Relaxed structures from a DFT study of the etch step *RuO2F + *F → RuO2F2(g) (the Ru is an adatom, and takes F from the terrace) on Ru(0001) with 4.0 F per nm² on its terrace

They can include metastable forms and reference structures, such as a clean host or a free molecule. Learned potentials proposed many of the starting structures, and made any amorphous part.

A slab (F5O2Ru65), relaxed in r2SCAN+rVV10 with the first 32 atoms held:
72
Lattice="10.788 0 0 -5.394 9.3427 0 0 0 22.5" pbc="T T F"
Ru 0 1.557 6
Ru 2.697 1.557 6
Ru 5.394 1.557 6
Ru 8.091 1.557 6
Ru -1.348 3.893 6
Ru 1.349 3.893 6
Ru 4.046 3.893 6
Ru 6.743 3.893 6
Ru -2.697 6.229 6
Ru 0 6.229 6
Ru 2.697 6.229 6
Ru 5.394 6.229 6
Ru -4.045 8.564 6
Ru -1.348 8.564 6
Ru 1.349 8.564 6
Ru 4.046 8.564 6
Ru 1.349 0.779 8.126
Ru 4.045 0.779 8.126
Ru 6.743 0.779 8.126
Ru 9.44 0.779 8.126
Ru 0 3.114 8.126
Ru 2.697 3.114 8.126
Ru 5.394 3.114 8.126
Ru 8.091 3.114 8.126
Ru -1.348 5.45 8.126
Ru 1.349 5.45 8.126
Ru 4.046 5.45 8.126
Ru 6.743 5.45 8.126
Ru -2.697 7.786 8.126
Ru 0 7.786 8.126
Ru 2.697 7.786 8.126
Ru 5.394 7.786 8.126
Ru 0.011 1.571 10.247
Ru -1.344 3.884 10.249
Ru 6.765 3.916 10.243
Ru -2.705 6.235 10.236
Ru 4.041 8.547 10.239
Ru -1.349 8.571 10.233
Ru 1.35 8.561 10.248
Ru 5.39 1.528 10.251
Ru 2.706 1.567 10.266
Ru 8.075 1.565 10.273
Ru 1.351 3.904 10.25
Ru 4.031 3.908 10.263
Ru 0.003 6.236 10.261
Ru 2.696 6.217 10.258
Ru 5.387 6.218 10.293
Ru -4.042 8.552 10.262
Ru 6.774 0.729 12.327
Ru 1.318 0.771 12.289
Ru 9.466 0.79 12.256
Ru 5.533 3.026 12.295
Ru 0.045 3.137 12.289
Ru 8.12 3.144 12.309
Ru -1.36 5.416 12.269
Ru 1.362 5.434 12.294
Ru -2.652 7.795 12.301
Ru -0.063 7.797 12.296
Ru 2.662 7.793 12.312
Ru 5.391 7.835 12.297
Ru 4.026 0.826 12.368
Ru 2.626 3.086 12.42
Ru 6.732 5.439 12.424
Ru 4.025 5.522 12.403
O 3.348 1.974 13.92
O 5.306 5.511 13.912
F -5.349 9.308 13.926
F -2.599 4.575 13.952
F -1.361 7.466 13.976
F 2.227 9.033 13.991
Ru 4.38 3.71 14.12
F 4.793 3.475 15.921

A slab (F5O2Ru65), relaxed in r2SCAN+rVV10 with the first 32 atoms held:
72
Lattice="10.788 0 0 -5.394 9.3427 0 0 0 22.5" pbc="T T F"
Ru 0 1.557 6
Ru 2.697 1.557 6
Ru 5.394 1.557 6
Ru 8.091 1.557 6
Ru -1.348 3.893 6
Ru 1.349 3.893 6
Ru 4.046 3.893 6
Ru 6.743 3.893 6
Ru -2.697 6.229 6
Ru 0 6.229 6
Ru 2.697 6.229 6
Ru 5.394 6.229 6
Ru -4.045 8.564 6
Ru -1.348 8.564 6
Ru 1.349 8.564 6
Ru 4.046 8.564 6
Ru 1.349 0.779 8.126
Ru 4.045 0.779 8.126
Ru 6.743 0.779 8.126
Ru 9.44 0.779 8.126
Ru 0 3.114 8.126
Ru 2.697 3.114 8.126
Ru 5.394 3.114 8.126
Ru 8.091 3.114 8.126
Ru -1.348 5.45 8.126
Ru 1.349 5.45 8.126
Ru 4.046 5.45 8.126
Ru 6.743 5.45 8.126
Ru -2.697 7.786 8.126
Ru 0 7.786 8.126
Ru 2.697 7.786 8.126
Ru 5.394 7.786 8.126
Ru 5.384 1.522 10.242
Ru 0.005 1.569 10.249
Ru -1.35 3.893 10.222
Ru 6.768 3.915 10.243
Ru 2.697 6.223 10.238
Ru 1.362 8.568 10.234
Ru 4.035 8.563 10.246
Ru 2.707 1.572 10.293
Ru 8.078 1.564 10.285
Ru 1.35 3.889 10.269
Ru 4.02 3.901 10.263
Ru -2.694 6.239 10.253
Ru -0.017 6.229 10.269
Ru 5.394 6.218 10.262
Ru -4.03 8.559 10.255
Ru -1.36 8.568 10.254
Ru 6.728 0.738 12.311
Ru 1.305 0.76 12.286
Ru 9.451 0.754 12.278
Ru 5.544 3.041 12.286
Ru -0.013 3.149 12.302
Ru 8.126 3.135 12.316
Ru -1.392 5.428 12.303
Ru 1.379 5.487 12.301
Ru 2.676 7.727 12.304
Ru -2.712 7.77 12.295
Ru -0.021 7.826 12.266
Ru 5.391 7.822 12.279
Ru 4.036 0.786 12.436
Ru 2.628 3.104 12.408
Ru 4.064 5.498 12.387
Ru 6.704 5.467 12.372
F 10.76 0.014 13.928
O 3.277 1.996 13.918
F -1.309 3.899 13.932
O 5.339 5.47 13.921
F 1.793 6.776 13.988
F 0.134 9.312 13.954
Ru 4.382 3.691 14.116
F 4.794 3.445 15.917

A slab (F5O2Ru65), relaxed in r2SCAN+rVV10 with the first 32 atoms held:
72
Lattice="10.788 0 0 -5.394 9.3427 0 0 0 22.5" pbc="T T F"
Ru 0 1.557 6
Ru 2.697 1.557 6
Ru 5.394 1.557 6
Ru 8.091 1.557 6
Ru -1.348 3.893 6
Ru 1.349 3.893 6
Ru 4.046 3.893 6
Ru 6.743 3.893 6
Ru -2.697 6.229 6
Ru 0 6.229 6
Ru 2.697 6.229 6
Ru 5.394 6.229 6
Ru -4.045 8.564 6
Ru -1.348 8.564 6
Ru 1.349 8.564 6
Ru 4.046 8.564 6
Ru 1.349 0.779 8.126
Ru 4.045 0.779 8.126
Ru 6.743 0.779 8.126
Ru 9.44 0.779 8.126
Ru 0 3.114 8.126
Ru 2.697 3.114 8.126
Ru 5.394 3.114 8.126
Ru 8.091 3.114 8.126
Ru -1.348 5.45 8.126
Ru 1.349 5.45 8.126
Ru 4.046 5.45 8.126
Ru 6.743 5.45 8.126
Ru -2.697 7.786 8.126
Ru 0 7.786 8.126
Ru 2.697 7.786 8.126
Ru 5.394 7.786 8.126
Ru 0.02 1.576 10.246
Ru -2.705 6.225 10.232
Ru 0.002 6.227 10.242
Ru 4.039 8.538 10.246
Ru -1.35 8.573 10.232
Ru 5.386 1.532 10.256
Ru 2.704 1.569 10.27
Ru 8.065 1.572 10.257
Ru -1.348 3.892 10.252
Ru 1.353 3.902 10.26
Ru 4.028 3.903 10.268
Ru 6.76 3.912 10.256
Ru 2.692 6.219 10.26
Ru 5.387 6.217 10.269
Ru -4.039 8.56 10.263
Ru 1.349 8.564 10.252
Ru 9.449 0.773 12.226
Ru 6.769 0.724 12.328
Ru 1.323 0.752 12.297
Ru 5.561 3.018 12.305
Ru -0.015 3.143 12.315
Ru 8.151 3.118 12.328
Ru 1.361 5.443 12.291
Ru -1.37 5.491 12.277
Ru -2.675 7.773 12.286
Ru -0.046 7.784 12.277
Ru 2.665 7.783 12.316
Ru 5.404 7.82 12.297
Ru 4.022 0.819 12.378
Ru 2.623 3.085 12.415
Ru 4.034 5.528 12.415
Ru 6.696 5.45 12.378
O 3.33 1.971 13.921
O 5.353 5.473 13.921
F -1.346 7.004 13.916
F -5.267 9.27 13.927
F -1.33 2.88 13.988
F 2.239 9.056 13.988
Ru 4.38 3.699 14.112
F 4.77 3.477 15.921

A slab (F5O2Ru65, net moment 0.9 μB), relaxed in r2SCAN+rVV10 with the first 32 atoms held:
72
Lattice="10.788 0 0 -5.394 9.3427 0 0 0 22.5" pbc="T T F"
Ru 0 1.557 6
Ru 2.697 1.557 6
Ru 5.394 1.557 6
Ru 8.091 1.557 6
Ru -1.348 3.893 6
Ru 1.349 3.893 6
Ru 4.046 3.893 6
Ru 6.743 3.893 6
Ru -2.697 6.229 6
Ru 0 6.229 6
Ru 2.697 6.229 6
Ru 5.394 6.229 6
Ru -4.045 8.564 6
Ru -1.348 8.564 6
Ru 1.349 8.564 6
Ru 4.046 8.564 6
Ru 1.349 0.779 8.126
Ru 4.045 0.779 8.126
Ru 6.743 0.779 8.126
Ru 9.44 0.779 8.126
Ru 0 3.114 8.126
Ru 2.697 3.114 8.126
Ru 5.394 3.114 8.126
Ru 8.091 3.114 8.126
Ru -1.348 5.45 8.126
Ru 1.349 5.45 8.126
Ru 4.046 5.45 8.126
Ru 6.743 5.45 8.126
Ru -2.697 7.786 8.126
Ru 0 7.786 8.126
Ru 2.697 7.786 8.126
Ru 5.394 7.786 8.126
Ru 8.087 1.555 10.222
Ru -1.337 3.898 10.248
Ru 4.048 3.9 10.25
Ru 6.719 3.888 10.249
Ru -4.048 8.566 10.235
Ru -1.345 8.575 10.227
Ru 4.048 8.556 10.24
Ru 0.005 1.575 10.269
Ru 2.697 1.575 10.271
Ru 5.377 1.579 10.284
Ru 1.345 3.896 10.263
Ru -2.701 6.231 10.264
Ru 0.012 6.232 10.263
Ru 2.696 6.226 10.28
Ru 5.38 6.223 10.256
Ru 1.347 8.549 10.253
Ru 1.31 0.765 12.313
Ru 4.035 0.756 12.301
Ru 6.767 0.765 12.273
Ru 9.395 0.803 12.264
Ru 0.023 3.129 12.3
Ru 2.693 3.135 12.301
Ru 8.119 3.116 12.267
Ru -1.329 5.428 12.322
Ru 1.363 5.438 12.298
Ru 4.008 5.458 12.308
Ru -2.652 7.827 12.272
Ru -0.024 7.795 12.293
Ru 2.697 7.815 12.302
Ru 5.409 7.835 12.293
Ru 5.375 3.098 12.421
Ru 6.728 5.529 12.362
F -1.319 8.572 13.928
F 2.678 9.292 13.919
F -4.848 9.005 13.987
O 5.87 3.054 14.27
O 6.621 5.683 14.255
F -1.541 5.165 14.372
Ru 7.443 4.038 14.455
F 8.304 2.917 15.663

A slab (F3Ru64), relaxed in r2SCAN+rVV10 with the first 32 atoms held:
67
Lattice="10.788 0 0 -5.394 9.3427 0 0 0 22.5" pbc="T T F"
Ru 0 1.557 6
Ru 2.697 1.557 6
Ru 5.394 1.557 6
Ru 8.091 1.557 6
Ru -1.348 3.893 6
Ru 1.349 3.893 6
Ru 4.046 3.893 6
Ru 6.743 3.893 6
Ru -2.697 6.229 6
Ru 0 6.229 6
Ru 2.697 6.229 6
Ru 5.394 6.229 6
Ru -4.045 8.564 6
Ru -1.348 8.564 6
Ru 1.349 8.564 6
Ru 4.046 8.564 6
Ru 1.349 0.779 8.126
Ru 4.045 0.779 8.126
Ru 6.743 0.779 8.126
Ru 9.44 0.779 8.126
Ru 0 3.114 8.126
Ru 2.697 3.114 8.126
Ru 5.394 3.114 8.126
Ru 8.091 3.114 8.126
Ru -1.348 5.45 8.126
Ru 1.349 5.45 8.126
Ru 4.046 5.45 8.126
Ru 6.743 5.45 8.126
Ru -2.697 7.786 8.126
Ru 0 7.786 8.126
Ru 2.697 7.786 8.126
Ru 5.394 7.786 8.126
Ru -4.048 8.56 10.245
Ru -1.35 8.572 10.223
Ru 1.344 8.556 10.249
Ru 4.046 8.554 10.24
Ru 0.003 1.569 10.266
Ru 2.695 1.571 10.276
Ru 5.382 1.57 10.278
Ru 8.083 1.572 10.252
Ru -1.351 3.894 10.257
Ru 1.343 3.898 10.26
Ru 4.042 3.9 10.263
Ru 6.739 3.898 10.259
Ru -2.71 6.23 10.254
Ru 0.009 6.232 10.258
Ru 2.697 6.228 10.267
Ru 5.383 6.229 10.26
Ru 1.307 0.764 12.312
Ru 4.042 0.772 12.314
Ru 6.766 0.789 12.293
Ru 9.402 0.795 12.275
Ru 2.693 3.141 12.307
Ru 5.387 3.141 12.305
Ru -0.002 3.154 12.302
Ru 8.078 3.165 12.3
Ru -1.35 5.418 12.291
Ru 1.345 5.44 12.306
Ru 4.041 5.442 12.308
Ru 6.734 5.441 12.299
Ru -2.665 7.787 12.287
Ru -0.033 7.789 12.301
Ru 2.687 7.81 12.307
Ru 5.423 7.813 12.318
F -1.349 8.608 13.935
F 2.651 9.305 13.932
F -4.897 9.053 14

A slab (F5O2Ru65), relaxed in r2SCAN+rVV10 with the first 32 atoms held:
72
Lattice="10.788 0 0 -5.394 9.3427 0 0 0 22.5" pbc="T T F"
Ru 0 1.557 6
Ru 2.697 1.557 6
Ru 5.394 1.557 6
Ru 8.091 1.557 6
Ru -1.348 3.893 6
Ru 1.349 3.893 6
Ru 4.046 3.893 6
Ru 6.743 3.893 6
Ru -2.697 6.229 6
Ru 0 6.229 6
Ru 2.697 6.229 6
Ru 5.394 6.229 6
Ru -4.045 8.564 6
Ru -1.348 8.564 6
Ru 1.349 8.564 6
Ru 4.046 8.564 6
Ru 1.349 0.779 8.126
Ru 4.045 0.779 8.126
Ru 6.743 0.779 8.126
Ru 9.44 0.779 8.126
Ru 0 3.114 8.126
Ru 2.697 3.114 8.126
Ru 5.394 3.114 8.126
Ru 8.091 3.114 8.126
Ru -1.348 5.45 8.126
Ru 1.349 5.45 8.126
Ru 4.046 5.45 8.126
Ru 6.743 5.45 8.126
Ru -2.697 7.786 8.126
Ru 0 7.786 8.126
Ru 2.697 7.786 8.126
Ru 5.394 7.786 8.126
Ru 0.003 1.533 10.234
Ru 5.389 1.563 10.239
Ru -1.366 3.903 10.219
Ru 1.358 3.894 10.248
Ru -2.687 6.232 10.244
Ru 5.405 6.233 10.246
Ru -1.359 8.564 10.247
Ru 4.045 8.569 10.247
Ru 2.688 1.559 10.293
Ru 8.087 1.56 10.266
Ru 4.037 3.888 10.271
Ru 6.747 3.889 10.264
Ru -0.001 6.203 10.301
Ru 2.688 6.226 10.25
Ru -4.033 8.573 10.301
Ru 1.36 8.56 10.26
Ru 4.09 0.775 12.291
Ru 6.719 0.782 12.3
Ru 9.426 0.796 12.277
Ru -0.103 3.076 12.251
Ru 5.407 3.134 12.282
Ru 8.078 3.124 12.293
Ru 6.737 5.406 12.275
Ru 4.105 5.495 12.289
Ru -2.656 7.72 12.298
Ru 0.023 7.828 12.272
Ru 2.763 7.784 12.299
Ru 5.378 7.786 12.289
Ru 1.308 0.836 12.353
Ru 2.804 3.071 12.372
Ru 1.383 5.524 12.409
Ru -1.379 5.449 12.469
F 5.367 0.077 13.934
O -0.749 3.922 13.913
F 4.07 7.04 13.936
F -1.894 6.806 14.04
Ru 1.174 3.669 14.259
O 1.457 5.518 14.298
F 1.07 1.553 14.378
F 3.156 3.251 14.446

A slab (F5O2Ru65), relaxed in r2SCAN+rVV10 with the first 32 atoms held:
72
Lattice="10.788 0 0 -5.394 9.3427 0 0 0 22.5" pbc="T T F"
Ru 0 1.557 6
Ru 2.697 1.557 6
Ru 5.394 1.557 6
Ru 8.091 1.557 6
Ru -1.348 3.893 6
Ru 1.349 3.893 6
Ru 4.046 3.893 6
Ru 6.743 3.893 6
Ru -2.697 6.229 6
Ru 0 6.229 6
Ru 2.697 6.229 6
Ru 5.394 6.229 6
Ru -4.045 8.564 6
Ru -1.348 8.564 6
Ru 1.349 8.564 6
Ru 4.046 8.564 6
Ru 1.349 0.779 8.126
Ru 4.045 0.779 8.126
Ru 6.743 0.779 8.126
Ru 9.44 0.779 8.126
Ru 0 3.114 8.126
Ru 2.697 3.114 8.126
Ru 5.394 3.114 8.126
Ru 8.091 3.114 8.126
Ru -1.348 5.45 8.126
Ru 1.349 5.45 8.126
Ru 4.046 5.45 8.126
Ru 6.743 5.45 8.126
Ru -2.697 7.786 8.126
Ru 0 7.786 8.126
Ru 2.697 7.786 8.126
Ru 5.394 7.786 8.126
Ru 2.702 1.525 10.234
Ru 8.081 1.56 10.249
Ru -1.35 3.887 10.244
Ru 1.324 3.908 10.208
Ru 4.052 3.892 10.245
Ru -2.681 6.238 10.24
Ru -4.05 8.57 10.246
Ru -0.006 1.554 10.265
Ru 5.383 1.557 10.297
Ru 6.731 3.878 10.271
Ru 0.004 6.245 10.266
Ru 2.695 6.216 10.294
Ru 5.376 6.225 10.26
Ru -1.336 8.567 10.288
Ru 1.336 8.558 10.263
Ru 4.05 8.557 10.254
Ru 2.6 3.069 12.248
Ru 1.333 0.788 12.278
Ru 6.769 0.762 12.3
Ru 9.42 0.76 12.298
Ru 0.018 3.112 12.271
Ru 8.123 3.164 12.296
Ru -1.359 5.411 12.299
Ru 6.771 5.497 12.258
Ru 0.009 7.743 12.307
Ru -2.718 7.787 12.295
Ru 2.683 7.816 12.303
Ru 5.442 7.79 12.298
Ru 4.008 0.814 12.357
Ru 5.487 3.067 12.381
Ru 1.357 5.434 12.368
Ru 4.049 5.528 12.414
F 8.087 0.031 13.939
O 1.906 3.992 13.884
F -4.016 7.072 13.926
F -2.15 4.381 13.99
Ru 3.84 3.682 14.256
O 4.137 5.529 14.304
F 3.732 1.565 14.378
F 5.814 3.257 14.441

A slab (F5O2Ru65), relaxed in r2SCAN+rVV10 with the first 32 atoms held:
72
Lattice="10.788 0 0 -5.394 9.3427 0 0 0 22.5" pbc="T T F"
Ru 0 1.557 6
Ru 2.697 1.557 6
Ru 5.394 1.557 6
Ru 8.091 1.557 6
Ru -1.348 3.893 6
Ru 1.349 3.893 6
Ru 4.046 3.893 6
Ru 6.743 3.893 6
Ru -2.697 6.229 6
Ru 0 6.229 6
Ru 2.697 6.229 6
Ru 5.394 6.229 6
Ru -4.045 8.564 6
Ru -1.348 8.564 6
Ru 1.349 8.564 6
Ru 4.046 8.564 6
Ru 1.349 0.779 8.126
Ru 4.045 0.779 8.126
Ru 6.743 0.779 8.126
Ru 9.44 0.779 8.126
Ru 0 3.114 8.126
Ru 2.697 3.114 8.126
Ru 5.394 3.114 8.126
Ru 8.091 3.114 8.126
Ru -1.348 5.45 8.126
Ru 1.349 5.45 8.126
Ru 4.046 5.45 8.126
Ru 6.743 5.45 8.126
Ru -2.697 7.786 8.126
Ru 0 7.786 8.126
Ru 2.697 7.786 8.126
Ru 5.394 7.786 8.126
Ru 0.007 1.533 10.247
Ru 8.085 1.568 10.248
Ru -1.366 3.9 10.223
Ru 1.352 3.893 10.245
Ru 5.397 6.235 10.229
Ru 4.055 8.565 10.25
Ru 2.696 1.555 10.277
Ru 5.383 1.558 10.261
Ru 4.034 3.895 10.26
Ru 6.753 3.886 10.271
Ru -2.689 6.223 10.259
Ru 0.003 6.213 10.268
Ru 2.688 6.218 10.29
Ru -4.04 8.574 10.296
Ru -1.344 8.576 10.256
Ru 1.346 8.556 10.253
Ru -0.092 3.069 12.247
Ru 4.061 0.796 12.294
Ru 6.741 0.777 12.297
Ru 9.398 0.767 12.279
Ru 5.395 3.097 12.278
Ru 8.087 3.137 12.29
Ru 6.701 5.448 12.293
Ru 4.122 5.489 12.289
Ru -2.641 7.77 12.284
Ru -0.029 7.799 12.299
Ru 2.696 7.831 12.283
Ru 5.412 7.752 12.296
Ru 1.327 0.833 12.354
Ru 2.8 3.076 12.371
Ru -1.342 5.45 12.415
Ru 1.383 5.524 12.424
F 8.14 0.001 13.93
O -0.779 3.891 13.897
F 5.446 6.303 13.957
F -1.347 7.046 13.951
Ru 1.158 3.658 14.263
O 1.41 5.511 14.313
F 1.103 1.542 14.382
F 3.144 3.285 14.455
